Relaxed structures from a DFT study of Ag on W's site in free-standing monolayer 2H-WS2

They can include metastable forms and reference structures, such as a clean host or a free molecule. Learned potentials proposed many of the starting structures, and made any amorphous part.

A slab (AgS72W35, charge +2, net moment 1 μB), relaxed in r2SCAN+rVV10:
108
Lattice="19.0199 0 0 -9.5099 16.4717 0 0 0 19" pbc="T T F"
S 6.344 1.838 7.937
S 9.511 1.836 7.932
S 12.679 1.835 7.931
S -0.004 2.006 7.916
S -1.595 4.646 7.929
S 1.601 4.64 7.931
S 4.764 4.574 7.937
S 7.929 4.577 7.935
S 11.094 4.577 7.934
S 14.26 4.573 7.933
S -3.176 7.334 7.933
S 0.001 7.347 7.932
S 3.177 7.333 7.934
S 6.346 7.318 7.932
S 9.511 7.318 7.934
S 12.676 7.318 7.931
S -4.746 10.054 7.933
S -1.582 10.067 7.932
S 1.581 10.066 7.932
S 4.744 10.051 7.931
S 7.93 10.062 7.931
S 11.091 10.062 7.933
S -6.284 12.767 7.929
S -3.147 12.798 7.932
S -0.001 12.807 7.932
S 3.144 12.796 7.927
S 6.285 12.759 7.926
S -7.775 15.464 7.917
S -4.691 15.537 7.931
S 4.683 15.535 7.926
S 7.76 15.461 7.887
S -1.571 15.556 7.934
S 1.567 15.554 7.932
S 3.153 1.82 7.965
S 15.877 1.816 7.952
S 9.511 12.841 7.952
W 6.367 0.006 9.503
W 9.51 0.006 9.5
W 12.65 0.004 9.497
Ag 0.176 0.101 9.542
W 4.758 2.746 9.505
W 7.93 2.748 9.501
W 11.095 2.747 9.498
W 14.269 2.74 9.497
W -1.584 2.845 9.502
W 1.581 2.844 9.511
W 0.003 5.532 9.503
W 3.189 5.511 9.502
W 6.346 5.493 9.501
W 9.512 5.491 9.499
W 12.679 5.492 9.498
W 15.833 5.51 9.5
W -1.587 8.247 9.5
W 1.588 8.247 9.501
W 4.761 8.232 9.499
W 7.927 8.234 9.498
W 11.096 8.233 9.498
W 14.259 8.232 9.499
W -3.161 10.973 9.5
W -0.001 10.98 9.5
W 3.16 10.973 9.499
W 6.329 10.952 9.497
W 9.508 10.986 9.496
W 12.689 10.956 9.499
W -7.837 13.677 9.502
W -4.717 13.707 9.503
W -1.574 13.723 9.501
W 1.574 13.721 9.499
W 4.716 13.703 9.495
W 7.834 13.7 9.488
W -6.256 16.418 9.511
W 6.273 16.405 9.487
S 15.874 1.81 11.038
S 9.505 12.842 11.038
S 3.158 1.823 11.054
S 6.348 1.838 11.068
S 9.514 1.836 11.067
S 12.681 1.835 11.064
S -0.005 2.029 11.113
S -1.599 4.648 11.074
S 1.602 4.648 11.078
S 4.766 4.578 11.068
S 7.931 4.578 11.065
S 11.095 4.577 11.063
S 14.259 4.571 11.063
S -3.177 7.334 11.066
S 0 7.349 11.071
S 3.178 7.335 11.067
S 6.348 7.32 11.067
S 9.512 7.319 11.063
S 12.675 7.318 11.066
S -4.747 10.052 11.066
S -1.582 10.067 11.069
S 1.582 10.068 11.068
S 4.746 10.053 11.065
S 7.93 10.063 11.063
S 11.089 10.062 11.063
S -6.284 12.763 11.074
S -3.145 12.797 11.071
S 0.001 12.807 11.068
S 3.148 12.798 11.068
S 6.29 12.765 11.061
S -7.755 15.452 11.113
S -4.683 15.534 11.079
S 4.691 15.536 11.061
S 7.774 15.468 11.084
S -1.568 15.556 11.068
S 1.57 15.554 11.066

A slab (AgS72W35, charge +2, net moment 3 μB), relaxed in r2SCAN+rVV10:
108
Lattice="19.0199 0 0 -9.5099 16.4717 0 0 0 19" pbc="T T F"
S 6.339 1.837 7.932
S 9.51 1.835 7.931
S 12.681 1.837 7.933
S 0 2.051 7.896
S 4.761 4.575 7.933
S 7.926 4.575 7.933
S 11.094 4.575 7.934
S 14.259 4.575 7.933
S -1.598 4.66 7.922
S 1.598 4.66 7.922
S -3.178 7.341 7.932
S 3.178 7.342 7.932
S 6.343 7.316 7.931
S 9.51 7.312 7.932
S 12.676 7.316 7.931
S 0 7.36 7.928
S 7.923 10.049 7.933
S 11.096 10.049 7.932
S -4.751 10.059 7.931
S -1.584 10.077 7.931
S 1.584 10.077 7.931
S 4.75 10.06 7.932
S -6.305 12.776 7.923
S -3.154 12.805 7.93
S 0 12.815 7.931
S 3.154 12.805 7.932
S 6.305 12.777 7.925
S 9.509 12.788 7.941
S -7.825 15.486 7.934
S -4.708 15.537 7.923
S 4.708 15.536 7.925
S 7.825 15.486 7.936
S -1.576 15.56 7.933
S 1.577 15.56 7.934
S 3.143 1.824 7.954
S 15.877 1.823 7.956
W 6.353 0.007 9.498
W 9.51 0.009 9.499
W 12.666 0.007 9.5
Ag 0 0.119 9.501
W 4.751 2.745 9.498
W 7.926 2.746 9.498
W 11.094 2.746 9.499
W 14.269 2.745 9.499
W -1.586 2.865 9.499
W 1.586 2.865 9.499
W 0 5.545 9.498
W 3.187 5.517 9.498
W 6.341 5.491 9.498
W 9.51 5.487 9.498
W 12.678 5.491 9.499
W 15.832 5.517 9.499
W 4.762 8.237 9.498
W 7.925 8.225 9.498
W 11.094 8.225 9.498
W 14.257 8.237 9.498
W -1.589 8.256 9.498
W 1.588 8.256 9.498
W -3.167 10.98 9.498
W 0 10.989 9.498
W 3.167 10.98 9.499
W 6.333 10.96 9.499
W 9.51 10.958 9.499
W 12.686 10.96 9.499
W -7.883 13.65 9.499
W -4.732 13.712 9.498
W -1.578 13.727 9.498
W 1.578 13.727 9.499
W 4.732 13.712 9.5
W 7.883 13.651 9.5
W -6.274 16.418 9.499
W 6.273 16.417 9.5
S 3.143 1.825 11.043
S 15.877 1.824 11.044
S 6.339 1.837 11.064
S 9.51 1.835 11.066
S 12.68 1.837 11.065
S 0 2.054 11.104
S 4.761 4.575 11.063
S 7.926 4.575 11.063
S 11.094 4.575 11.063
S 14.259 4.576 11.064
S -1.598 4.661 11.076
S 1.598 4.66 11.075
S -3.178 7.342 11.065
S 3.178 7.342 11.065
S 6.343 7.316 11.066
S 9.51 7.312 11.064
S 12.677 7.316 11.066
S 0 7.36 11.068
S 7.923 10.048 11.066
S 11.096 10.048 11.065
S -4.75 10.059 11.066
S -1.584 10.077 11.066
S 1.584 10.077 11.066
S 4.75 10.059 11.066
S -6.304 12.776 11.074
S -3.154 12.804 11.066
S 0 12.814 11.066
S 3.154 12.804 11.067
S 6.305 12.776 11.075
S 9.51 12.788 11.058
S -7.825 15.486 11.064
S -4.707 15.536 11.074
S 4.707 15.537 11.075
S 7.825 15.487 11.065
S -1.577 15.56 11.063
S 1.576 15.56 11.064

A slab (AgS72W35, net moment 1 μB), relaxed in r2SCAN+rVV10:
108
Lattice="19.0199 0 0 -9.5099 16.4717 0 0 0 19" pbc="T T F"
S 7.611 15.376 7.838
S 3.177 1.835 8.047
S 6.35 1.838 8.034
S 9.51 1.834 8.03
S 12.677 1.834 8.017
S 15.884 1.812 8.025
S 0.02 2.022 7.958
S -1.594 4.639 8.017
S 1.607 4.632 8.027
S 4.766 4.58 8.034
S 7.93 4.578 8.032
S 11.095 4.577 8.026
S 14.264 4.572 8.018
S -3.174 7.335 8.021
S 0 7.342 8.023
S 3.172 7.331 8.027
S 6.344 7.318 8.029
S 9.511 7.32 8.026
S 12.677 7.319 8.023
S 4.729 10.04 8.02
S -4.744 10.055 8.021
S -1.586 10.066 8.024
S 1.57 10.06 8.025
S 7.926 10.062 8.016
S 11.091 10.067 8.017
S 6.256 12.73 8.002
S -6.289 12.771 8.016
S -3.151 12.8 8.023
S -0.013 12.802 8.025
S 3.121 12.783 8.011
S 9.51 12.849 8.023
S -7.747 15.477 7.955
S -4.694 15.548 8.027
S 1.55 15.548 8.021
S 4.643 15.524 8.003
S -1.575 15.553 8.027
Ag 9.355 16.38 9.257
W 7.818 13.706 9.539
W 6.269 16.39 9.539
W 6.37 0.001 9.595
W 9.504 0.001 9.594
W 7.932 2.75 9.597
W 11.099 2.746 9.588
W 14.278 2.734 9.573
W -1.534 2.813 9.576
W 1.603 2.814 9.597
W 4.765 2.752 9.599
W -3.183 5.511 9.582
W 0.001 5.527 9.589
W 3.186 5.516 9.595
W 6.348 5.494 9.597
W 9.514 5.493 9.592
W 12.682 5.488 9.586
W -1.588 8.244 9.59
W 1.582 8.242 9.593
W 4.753 8.23 9.593
W 7.928 8.239 9.588
W 11.094 8.239 9.585
W 14.262 8.234 9.587
W 6.315 10.942 9.578
W -6.329 10.96 9.581
W -3.164 10.975 9.59
W -0.008 10.977 9.593
W 3.149 10.968 9.588
W 9.507 10.998 9.572
W -7.841 13.737 9.573
W -4.723 13.709 9.588
W -1.581 13.721 9.594
W 1.563 13.715 9.588
W 4.694 13.691 9.57
W -6.272 16.454 9.595
W 3.124 16.47 9.579
S 3.168 1.829 11.148
S 12.692 1.831 11.144
S 15.894 1.786 11.094
S -1.598 4.622 11.145
S 14.269 4.56 11.143
S 12.676 7.319 11.15
S 7.932 10.076 11.143
S 11.084 10.078 11.142
S -6.307 12.778 11.144
S 6.285 12.764 11.124
S 9.495 12.871 11.093
S 4.687 15.532 11.124
S 6.35 1.835 11.162
S 9.518 1.835 11.157
S 0.007 1.977 11.159
S 1.6 4.63 11.158
S 4.765 4.583 11.162
S 7.934 4.581 11.159
S 11.101 4.576 11.152
S -3.176 7.328 11.152
S -0.004 7.339 11.159
S 3.172 7.333 11.162
S 6.348 7.325 11.157
S 9.513 7.326 11.151
S -4.752 10.057 11.152
S -1.588 10.064 11.159
S 1.574 10.063 11.159
S 4.739 10.052 11.154
S -3.156 12.799 11.159
S -0.008 12.803 11.16
S 3.139 12.793 11.154
S 7.724 15.44 11.155
S -7.797 15.491 11.156
S -4.702 15.542 11.157
S 1.565 15.549 11.155
S -1.574 15.552 11.162

A slab (AgS72W35, net moment 3 μB), relaxed in r2SCAN+rVV10:
108
Lattice="19.0199 0 0 -9.5099 16.4717 0 0 0 19" pbc="T T F"
S 6.348 1.835 7.937
S 9.515 1.833 7.939
S 12.683 1.832 7.939
S -0.006 2.023 7.893
S -1.595 4.644 7.931
S 1.6 4.641 7.929
S 4.764 4.579 7.937
S 7.931 4.577 7.938
S 11.098 4.576 7.94
S 14.264 4.572 7.939
S -3.174 7.336 7.937
S 3.175 7.336 7.935
S 6.345 7.321 7.937
S 9.513 7.319 7.939
S 12.679 7.318 7.938
S 0.001 7.35 7.933
S -4.744 10.055 7.936
S -1.581 10.069 7.935
S 1.58 10.069 7.936
S 4.742 10.054 7.935
S 7.927 10.063 7.936
S 11.093 10.063 7.937
S -6.289 12.769 7.929
S -3.146 12.798 7.933
S 0 12.806 7.936
S 3.145 12.797 7.933
S 6.289 12.765 7.934
S -7.77 15.457 7.893
S -4.696 15.538 7.93
S 4.691 15.534 7.936
S 7.777 15.468 7.91
S -1.57 15.554 7.936
S 1.569 15.551 7.937
S 3.165 1.828 7.954
S 15.876 1.813 7.962
S 9.507 12.834 7.958
W 6.367 0 9.501
W 9.51 0.001 9.503
Ag 0.224 0.135 9.5
W 4.761 2.749 9.5
W 7.931 2.748 9.502
W 11.099 2.746 9.503
W 14.271 2.74 9.502
W -1.58 2.839 9.501
W 1.594 2.837 9.5
W -3.182 5.514 9.502
W 0.003 5.537 9.501
W 3.185 5.516 9.501
W 6.346 5.493 9.501
W 9.514 5.491 9.502
W 12.682 5.49 9.503
W -1.586 8.249 9.503
W 1.587 8.248 9.502
W 4.757 8.235 9.501
W 7.928 8.236 9.501
W 11.097 8.234 9.501
W 14.263 8.235 9.502
W -6.326 10.959 9.501
W -3.161 10.975 9.502
W -0.001 10.981 9.503
W 3.159 10.974 9.503
W 6.323 10.954 9.501
W 9.508 10.983 9.5
W -7.848 13.679 9.499
W -4.717 13.706 9.5
W -1.575 13.722 9.503
W 1.574 13.72 9.503
W 4.715 13.702 9.502
W 7.845 13.7 9.499
W -6.263 16.434 9.499
W 6.284 16.408 9.5
W 3.14 16.47 9.503
S 3.165 1.828 11.045
S 15.877 1.812 11.04
S 9.508 12.835 11.04
S 6.347 1.835 11.064
S 9.514 1.834 11.066
S 12.683 1.832 11.067
S -0.004 2.023 11.107
S -1.595 4.643 11.072
S 1.6 4.64 11.072
S 4.763 4.579 11.064
S 7.93 4.577 11.064
S 11.097 4.576 11.065
S 14.264 4.572 11.066
S -3.174 7.335 11.068
S 0.001 7.349 11.071
S 3.176 7.335 11.068
S 6.346 7.321 11.065
S 9.512 7.32 11.064
S 12.678 7.319 11.067
S -4.746 10.056 11.068
S -1.582 10.069 11.07
S 1.581 10.068 11.07
S 4.744 10.054 11.068
S 7.928 10.064 11.065
S 11.092 10.064 11.064
S -6.29 12.77 11.071
S -3.148 12.799 11.07
S -0.001 12.807 11.07
S 3.146 12.797 11.072
S 6.291 12.766 11.067
S -7.769 15.456 11.106
S -4.697 15.538 11.07
S 4.694 15.535 11.067
S 7.782 15.469 11.087
S -1.572 15.554 11.068
S 1.57 15.552 11.07

A slab (AgS72W35, net moment 5 μB), relaxed in r2SCAN+rVV10:
108
Lattice="19.0199 0 0 -9.5099 16.4717 0 0 0 19" pbc="T T F"
S 6.344 1.831 7.936
S 9.508 1.831 7.935
S 12.673 1.831 7.936
S -0.003 1.962 7.912
S -1.593 4.623 7.924
S 1.59 4.623 7.924
S 4.758 4.578 7.936
S 7.925 4.575 7.936
S 11.092 4.575 7.937
S 14.258 4.578 7.936
S -3.175 7.33 7.934
S -0.002 7.34 7.933
S 3.171 7.33 7.934
S 6.34 7.318 7.936
S 9.508 7.318 7.936
S 12.676 7.319 7.935
S -4.749 10.057 7.934
S -1.583 10.066 7.933
S 1.581 10.066 7.933
S 4.746 10.057 7.935
S 7.922 10.059 7.937
S 11.094 10.059 7.937
S -6.302 12.78 7.925
S -3.153 12.799 7.933
S -0.001 12.806 7.933
S 3.15 12.799 7.934
S 6.299 12.78 7.925
S -7.809 15.487 7.911
S -4.71 15.536 7.924
S 4.708 15.536 7.925
S 7.808 15.489 7.912
S -1.576 15.552 7.934
S 1.573 15.552 7.934
S 3.168 1.828 7.951
S 15.849 1.828 7.952
S 9.508 12.811 7.951
W 9.508 0 9.499
W 4.76 2.748 9.499
W 7.927 2.745 9.499
W 11.09 2.745 9.499
W 14.257 2.747 9.5
W -1.608 2.824 9.5
W 1.604 2.823 9.499
W -3.178 5.507 9.499
W -0.002 5.519 9.499
W 3.175 5.507 9.499
W 6.341 5.491 9.499
W 9.508 5.489 9.499
W 12.676 5.491 9.499
W -1.588 8.244 9.499
W 1.585 8.244 9.499
W 4.754 8.234 9.499
W 7.923 8.231 9.5
W 11.094 8.231 9.499
W 14.262 8.234 9.499
W -6.329 10.965 9.499
W -3.164 10.973 9.499
W -0.001 10.98 9.499
W 3.161 10.974 9.5
W 6.326 10.965 9.5
W 9.508 10.972 9.5
W -7.868 13.666 9.5
W -4.73 13.71 9.499
W -1.577 13.721 9.499
W 1.574 13.721 9.499
W 4.727 13.71 9.5
W 7.865 13.667 9.501
W -6.262 16.449 9.5
W 6.259 16.449 9.5
Ag -9.509 16.47 9.5
W -3.152 16.467 9.499
W 3.149 16.467 9.5
S 3.168 1.828 11.048
S 15.85 1.828 11.048
S 9.508 12.811 11.049
S 6.344 1.831 11.062
S 9.508 1.831 11.063
S 12.672 1.831 11.063
S -0.003 1.963 11.088
S -1.593 4.624 11.074
S 1.59 4.623 11.074
S 4.758 4.578 11.062
S 7.925 4.575 11.062
S 11.092 4.575 11.062
S 14.259 4.578 11.063
S -3.174 7.33 11.064
S -0.002 7.34 11.065
S 3.171 7.33 11.064
S 6.34 7.318 11.063
S 9.508 7.317 11.062
S 12.677 7.318 11.063
S -4.748 10.057 11.064
S -1.583 10.066 11.065
S 1.58 10.066 11.065
S 4.745 10.057 11.065
S 7.922 10.058 11.063
S 11.095 10.059 11.063
S -6.301 12.78 11.074
S -3.153 12.799 11.065
S -0.002 12.806 11.065
S 3.15 12.799 11.065
S 6.299 12.78 11.075
S -7.809 15.487 11.088
S -4.71 15.536 11.074
S 4.707 15.536 11.075
S 7.807 15.489 11.089
S -1.576 15.552 11.064
S 1.573 15.552 11.064

A slab (AgS72W35, charge +1), relaxed in r2SCAN+rVV10:
108
Lattice="19.0199 0 0 -9.5099 16.4717 0 0 0 19" pbc="T T F"
S 3.131 1.806 7.927
S 6.333 1.834 7.885
S 9.51 1.836 7.875
S 12.687 1.835 7.88
S 15.892 1.808 7.921
S 0.003 2.002 7.888
S -1.597 4.634 7.892
S 1.601 4.633 7.895
S 4.756 4.567 7.885
S 7.925 4.575 7.877
S 11.095 4.576 7.875
S 14.266 4.568 7.881
S -3.174 7.334 7.875
S 0.001 7.344 7.875
S 3.176 7.332 7.876
S 6.346 7.317 7.876
S 9.511 7.32 7.876
S 12.676 7.318 7.875
S -4.745 10.056 7.876
S -1.581 10.068 7.872
S 1.582 10.067 7.872
S 4.747 10.054 7.874
S 7.933 10.069 7.881
S 11.089 10.07 7.882
S -6.296 12.771 7.895
S -3.15 12.8 7.876
S 0 12.808 7.872
S 3.149 12.799 7.872
S 6.297 12.768 7.889
S 9.512 12.858 7.922
S -7.772 15.469 7.888
S -4.697 15.54 7.895
S 4.698 15.54 7.889
S 7.776 15.47 7.881
S -1.572 15.555 7.877
S 1.571 15.555 7.874
W 9.511 0.004 9.44
W 12.647 0.003 9.446
W 7.926 2.747 9.443
W 11.095 2.747 9.44
W 14.273 2.741 9.45
W 6.343 5.49 9.443
W 9.511 5.491 9.439
W 12.679 5.49 9.44
W 15.831 5.518 9.447
W -1.585 8.248 9.442
W 1.587 8.248 9.442
W 4.759 8.234 9.44
W 7.927 8.235 9.441
W 11.094 8.235 9.441
W 14.262 8.234 9.44
W 6.326 10.95 9.446
W -3.159 10.974 9.442
W 0.001 10.981 9.439
W 3.161 10.974 9.44
W 12.695 10.95 9.449
W -1.573 13.721 9.442
W 1.574 13.721 9.44
W 4.714 13.702 9.448
W 6.375 0.003 9.451
W 4.748 2.741 9.455
W -1.559 2.831 9.468
W 1.561 2.83 9.469
W 0.001 5.539 9.452
W 3.191 5.519 9.451
W 9.51 10.99 9.451
W -7.838 13.706 9.469
W -4.712 13.702 9.454
W 7.838 13.705 9.462
W -6.277 16.407 9.471
W 6.28 16.407 9.462
Ag 0.007 0.001 9.855
S 3.151 1.819 11.009
S 6.346 1.837 11.014
S 9.512 1.836 11.005
S 12.676 1.836 11.009
S 15.87 1.817 11.003
S 4.764 4.577 11.014
S 7.93 4.577 11.005
S 11.094 4.577 11.003
S 14.258 4.576 11.009
S -1.608 4.661 11.02
S 1.608 4.66 11.022
S -3.177 7.341 11.009
S 3.178 7.343 11.011
S 6.346 7.319 11.006
S 9.511 7.318 11.004
S 12.676 7.318 11.005
S 0.001 7.356 11.015
S -4.739 10.049 11.01
S -1.579 10.069 11.008
S 1.581 10.07 11.007
S 4.741 10.05 11.009
S 7.928 10.059 11.01
S 11.092 10.059 11.011
S -6.278 12.749 11.022
S -3.138 12.793 11.016
S 0.002 12.806 11.007
S 3.141 12.795 11.012
S 6.279 12.75 11.017
S 9.508 12.834 11.004
S -4.668 15.533 11.024
S 4.672 15.534 11.016
S -1.561 15.552 11.011
S 1.565 15.552 11.008
S -0.001 2.097 11.128
S -7.693 15.423 11.128
S 7.697 15.425 11.12

A slab (AgS72W35, charge +1), relaxed in r2SCAN+rVV10:
108
Lattice="19.0199 0 0 -9.5099 16.4717 0 0 0 19" pbc="T T F"
S 6.339 1.836 7.934
S 9.512 1.836 7.932
S 12.684 1.836 7.933
S 0.003 2.04 7.884
S -1.6 4.644 7.937
S 1.605 4.645 7.938
S 4.76 4.571 7.935
S 7.928 4.576 7.934
S 11.096 4.576 7.934
S 14.264 4.571 7.934
S -3.174 7.337 7.931
S 0.002 7.348 7.928
S 3.178 7.336 7.931
S 6.346 7.317 7.932
S 9.512 7.318 7.933
S 12.677 7.317 7.932
S -4.741 10.052 7.93
S -1.579 10.068 7.929
S 1.583 10.067 7.929
S 4.745 10.051 7.929
S 7.932 10.064 7.931
S 11.092 10.065 7.932
S -6.284 12.758 7.932
S -3.143 12.797 7.926
S 0.002 12.807 7.928
S 3.146 12.797 7.925
S 6.288 12.759 7.931
S -7.734 15.446 7.87
S 7.737 15.447 7.869
S -4.684 15.538 7.934
S 4.686 15.537 7.933
S -1.566 15.554 7.929
S 1.569 15.554 7.929
S 3.139 1.812 7.961
S 15.885 1.813 7.96
S 9.511 12.846 7.952
Ag 0.002 0 9.499
W 6.376 0.003 9.497
W 9.512 0.004 9.497
W 12.648 0.003 9.497
W 4.748 2.74 9.499
W 7.927 2.747 9.497
W 11.097 2.747 9.497
W 14.275 2.74 9.499
W -1.555 2.829 9.505
W 1.559 2.829 9.503
W -3.187 5.518 9.498
W 0.002 5.539 9.5
W 3.191 5.518 9.499
W 6.343 5.489 9.498
W 9.512 5.49 9.497
W 12.68 5.489 9.498
W -1.584 8.248 9.498
W 1.588 8.248 9.498
W 4.76 8.234 9.497
W 7.928 8.235 9.496
W 11.095 8.235 9.496
W 14.263 8.234 9.497
W -6.324 10.951 9.497
W -3.158 10.974 9.497
W 0.002 10.981 9.496
W 3.162 10.974 9.496
W 6.328 10.95 9.495
W 9.512 10.991 9.494
W -7.837 13.709 9.49
W -4.711 13.702 9.496
W -1.572 13.721 9.496
W 1.576 13.721 9.496
W 4.715 13.702 9.495
W 7.84 13.708 9.492
W -6.279 16.406 9.501
W 6.283 16.405 9.496
S 3.142 1.812 11.041
S 15.882 1.81 11.04
S 9.511 12.849 11.032
S 6.341 1.834 11.062
S 9.512 1.835 11.062
S 12.683 1.835 11.062
S 0.001 2.052 11.131
S -1.602 4.649 11.064
S 1.605 4.647 11.064
S 4.761 4.572 11.064
S 7.929 4.576 11.061
S 11.095 4.576 11.061
S 14.263 4.571 11.063
S -3.174 7.338 11.065
S 3.178 7.338 11.065
S 6.347 7.318 11.062
S 9.512 7.319 11.06
S 12.677 7.318 11.062
S 0.002 7.351 11.069
S -4.742 10.053 11.064
S -1.579 10.069 11.065
S 1.583 10.069 11.065
S 4.746 10.053 11.063
S 7.933 10.066 11.06
S 11.091 10.066 11.06
S -6.288 12.762 11.059
S -3.143 12.797 11.067
S 0.002 12.807 11.064
S 3.147 12.797 11.066
S 6.291 12.761 11.058
S 7.743 15.449 11.116
S -7.738 15.451 11.118
S -4.681 15.536 11.061
S 4.687 15.536 11.06
S -1.565 15.553 11.064
S 1.569 15.553 11.064

A slab (AgS72W35, charge +1, net moment 2 μB), relaxed in r2SCAN+rVV10:
108
Lattice="19.0199 0 0 -9.5099 16.4717 0 0 0 19" pbc="T T F"
S 6.345 1.835 7.946
S 9.513 1.834 7.95
S -0.006 2.031 7.895
S -1.599 4.638 7.943
S 1.601 4.648 7.936
S 4.762 4.575 7.947
S 7.929 4.577 7.95
S -3.176 7.333 7.948
S 0 7.348 7.945
S 3.178 7.337 7.947
S 6.346 7.32 7.95
S -4.745 10.052 7.948
S -1.581 10.066 7.947
S 1.584 10.069 7.948
S 4.748 10.057 7.95
S -6.288 12.764 7.943
S -3.143 12.794 7.944
S 0.005 12.806 7.948
S 3.154 12.801 7.949
S -7.74 15.444 7.888
S -4.678 15.531 7.936
S -1.564 15.552 7.947
S 1.576 15.552 7.95
S 3.151 1.817 7.965
S 12.677 1.831 7.952
S 15.86 1.821 7.973
S 11.094 4.576 7.952
S 14.258 4.573 7.953
S 9.511 7.319 7.952
S 12.676 7.318 7.95
S 7.926 10.063 7.952
S 11.09 10.061 7.953
S 6.303 12.775 7.957
S 9.509 12.828 7.974
S 4.706 15.541 7.957
S 7.821 15.496 7.957
W 6.371 0.001 9.511
W 9.513 0.002 9.515
W 12.653 0.001 9.519
Ag 0.256 0.135 9.477
W 4.754 2.743 9.508
W 7.928 2.746 9.513
W 11.094 2.747 9.516
W 14.261 2.742 9.519
W -1.607 2.83 9.513
W 1.567 2.844 9.504
W 0.003 5.532 9.512
W 3.187 5.512 9.511
W 6.343 5.491 9.513
W 9.511 5.49 9.515
W 12.677 5.492 9.516
W 15.836 5.511 9.515
W -1.587 8.245 9.514
W 1.588 8.247 9.514
W 4.76 8.235 9.515
W 7.927 8.234 9.516
W 11.095 8.232 9.516
W 14.261 8.232 9.516
W -6.327 10.956 9.515
W -3.16 10.972 9.514
W 0.001 10.979 9.515
W 3.163 10.976 9.517
W 6.329 10.956 9.519
W 9.506 10.98 9.519
W -7.855 13.667 9.512
W -4.713 13.706 9.511
W -1.571 13.72 9.513
W 1.579 13.721 9.516
W 4.723 13.707 9.522
W 7.858 13.711 9.53
W -6.257 16.403 9.504
W 6.292 16.425 9.53
S 3.147 1.814 11.044
S 6.341 1.835 11.075
S 9.51 1.834 11.08
S 12.674 1.832 11.084
S 15.862 1.828 11.068
S -0.004 2.012 11.108
S -1.595 4.637 11.083
S 1.6 4.64 11.082
S 4.76 4.571 11.075
S 7.927 4.575 11.077
S 11.093 4.576 11.08
S 14.259 4.576 11.081
S -3.175 7.333 11.082
S 0.001 7.346 11.082
S 3.176 7.333 11.079
S 6.344 7.317 11.08
S 9.511 7.318 11.08
S 12.676 7.318 11.082
S -4.745 10.053 11.082
S -1.581 10.066 11.082
S 1.583 10.067 11.082
S 4.746 10.054 11.083
S 7.926 10.06 11.084
S 11.092 10.06 11.081
S -6.288 12.769 11.082
S -3.145 12.796 11.082
S 0.002 12.806 11.082
S 3.15 12.798 11.087
S 6.297 12.768 11.088
S 9.517 12.827 11.066
S -7.758 15.457 11.112
S -4.686 15.534 11.082
S 4.698 15.54 11.088
S 7.802 15.485 11.11
S -1.568 15.553 11.079
S 1.572 15.552 11.083

A slab (AgS72W35, charge +1, net moment 4 μB), relaxed in r2SCAN+rVV10:
108
Lattice="19.0199 0 0 -9.5099 16.4717 0 0 0 19" pbc="T T F"
S 3.175 1.834 7.949
S 6.348 1.834 7.936
S 9.514 1.83 7.935
S 12.684 1.829 7.936
S 0.021 1.999 7.915
S -1.591 4.635 7.929
S 1.6 4.644 7.923
S 4.765 4.582 7.935
S 7.931 4.573 7.936
S 11.098 4.571 7.937
S 14.265 4.568 7.936
S -3.176 7.331 7.936
S -0.002 7.348 7.932
S 3.174 7.335 7.933
S 6.343 7.316 7.935
S 9.512 7.312 7.936
S 12.679 7.313 7.935
S 7.922 10.049 7.935
S -4.755 10.058 7.936
S -1.589 10.07 7.934
S 1.576 10.068 7.934
S 4.742 10.051 7.933
S 11.093 10.052 7.936
S -6.313 12.784 7.928
S -3.162 12.803 7.934
S -0.008 12.808 7.934
S 3.143 12.795 7.932
S 6.286 12.759 7.923
S 9.506 12.799 7.949
S 7.787 15.449 7.915
S -7.83 15.499 7.924
S -4.721 15.542 7.928
S 4.698 15.527 7.929
S -1.581 15.555 7.935
S 1.57 15.552 7.936
S 15.878 1.811 7.958
W 6.352 0.002 9.5
W 9.506 0.002 9.501
Ag 18.938 0.045 9.5
W 7.932 2.745 9.501
W 11.098 2.741 9.501
W 14.274 2.737 9.501
W -1.568 2.832 9.5
W 1.619 2.844 9.5
W 4.766 2.753 9.5
W 0.003 5.532 9.5
W 3.185 5.515 9.5
W 6.347 5.49 9.5
W 9.514 5.485 9.501
W 12.682 5.485 9.501
W 15.839 5.505 9.501
W -1.589 8.247 9.5
W 1.585 8.247 9.5
W 4.757 8.232 9.5
W 7.926 8.225 9.5
W 11.096 8.225 9.501
W 14.259 8.233 9.501
W -3.171 10.977 9.501
W -0.007 10.982 9.501
W 3.158 10.971 9.5
W 6.324 10.951 9.5
W 9.506 10.963 9.5
W 12.682 10.965 9.501
W 7.854 13.643 9.5
W -7.883 13.672 9.5
W -4.74 13.715 9.501
W -1.584 13.724 9.501
W 1.57 13.72 9.501
W 4.718 13.698 9.501
W 6.272 16.409 9.5
W -6.275 16.457 9.5
W 3.149 16.469 9.501
S 15.879 1.811 11.043
S 3.175 1.834 11.051
S 6.348 1.834 11.065
S 9.513 1.83 11.066
S 12.684 1.829 11.065
S 0.021 1.999 11.085
S -1.59 4.635 11.072
S 1.6 4.643 11.077
S 4.765 4.582 11.066
S 7.931 4.573 11.065
S 11.098 4.571 11.064
S 14.265 4.568 11.065
S -3.176 7.331 11.066
S -0.002 7.348 11.069
S 3.174 7.335 11.067
S 6.343 7.316 11.066
S 9.512 7.312 11.065
S 12.679 7.313 11.066
S 7.922 10.049 11.066
S -4.755 10.058 11.066
S -1.589 10.07 11.067
S 1.576 10.068 11.067
S 4.742 10.051 11.067
S 11.093 10.052 11.065
S -6.313 12.785 11.073
S -3.162 12.804 11.067
S -0.008 12.808 11.067
S 3.143 12.795 11.069
S 6.286 12.759 11.078
S 9.506 12.8 11.052
S 7.788 15.45 11.085
S -7.831 15.499 11.076
S -4.721 15.542 11.073
S 4.699 15.527 11.072
S -1.581 15.555 11.066
S 1.57 15.552 11.066
